Relaxed surfaces of MgIn2 (I4/mmm)

Miller indices refer to the conventional cell with roughly a = 3.2 Å, c = 13.5 Å. A slab's termination, or an adsorbate's site, needn't be the most stable one. Unless it was free, the lattice is the bulk crystal's, which may come from another functional.

A (001) slab (4 In and 2 Mg atoms), relaxed in r2SCAN:
6
Lattice="3.297 0 0 0 3.297 0 0 0 25.1889" pbc="T T F"
In 0 0 7.055
Mg 1.648 1.648 9.238
In 0 0 11.404
In 1.648 1.648 13.785
Mg 0 0 15.951
In 1.648 1.648 18.133

A (001) slab with Cl added as an adsorbate (1 Cl, 16 In and 8 Mg atoms), relaxed in r2SCAN with the first 12 atoms held:
25
Lattice="6.594 0 0 0 6.594 0 0 0 25.1889" pbc="T T F"
In 0 0 5.805
In 3.297 0 5.805
In 0 3.297 5.805
In 3.297 3.297 5.805
Mg 1.648 1.648 7.988
Mg 4.945 1.648 7.988
Mg 1.648 4.945 7.988
Mg 4.945 4.945 7.988
In 0 0 10.154
In 3.297 0 10.154
In 0 3.297 10.154
In 3.297 3.297 10.154
In 0.04 1.552 12.8
In 3.26 1.551 12.804
In 0.067 4.857 12.794
In 3.256 4.863 12.789
Mg 4.949 3.238 14.838
Mg 4.945 6.443 14.848
Mg 1.654 3.178 15.014
Mg 1.652 6.502 15.027
In 6.465 1.542 17.148
In 3.365 4.834 17.109
In 6.523 4.831 17.094
In 3.389 1.541 17.151
Cl 1.603 1.553 19.119

A (001) slab with Cl added as an adsorbate (1 Cl, 16 In and 8 Mg atoms), relaxed in r2SCAN with the first 12 atoms held:
25
Lattice="6.594 0 0 0 6.594 0 0 0 25.1889" pbc="T T F"
In 0 0 5.805
In 3.297 0 5.805
In 0 3.297 5.805
In 3.297 3.297 5.805
Mg 1.648 1.648 7.988
Mg 4.945 1.648 7.988
Mg 1.648 4.945 7.988
Mg 4.945 4.945 7.988
In 0 0 10.154
In 3.297 0 10.154
In 0 3.297 10.154
In 3.297 3.297 10.154
In 3.284 3.284 13.037
In 6.585 3.292 13.113
In 3.292 6.585 13.113
In 6.591 6.591 13.059
Mg 1.646 1.646 15.246
Mg 4.922 1.659 15.23
Mg 1.659 4.922 15.23
Mg 4.906 4.906 15.207
In 6.525 6.525 17.284
In 3.284 3.284 17.477
In 6.57 3.269 17.451
In 3.269 6.57 17.451
Cl 0.307 0.307 19.649

A (001) slab (16 In and 8 Mg atoms), relaxed in r2SCAN with the first 12 atoms held:
24
Lattice="6.594 0 0 0 6.594 0 0 0 25.1889" pbc="T T F"
In 0 0 5.805
In 3.297 0 5.805
In 0 3.297 5.805
In 3.297 3.297 5.805
Mg 1.648 1.648 7.988
Mg 4.945 1.648 7.988
Mg 1.648 4.945 7.988
Mg 4.945 4.945 7.988
In 0 0 10.154
In 3.297 0 10.154
In 0 3.297 10.154
In 3.297 3.297 10.154
In 3.296 0.003 13.078
In 6.592 0.003 13.078
In 3.296 3.3 13.077
In 6.592 3.3 13.077
Mg 1.647 1.65 15.236
Mg 4.944 1.65 15.236
Mg 1.647 4.946 15.236
Mg 4.944 4.946 15.236
In 3.295 0 17.461
In 6.592 0 17.461
In 3.295 3.297 17.462
In 6.592 3.297 17.462
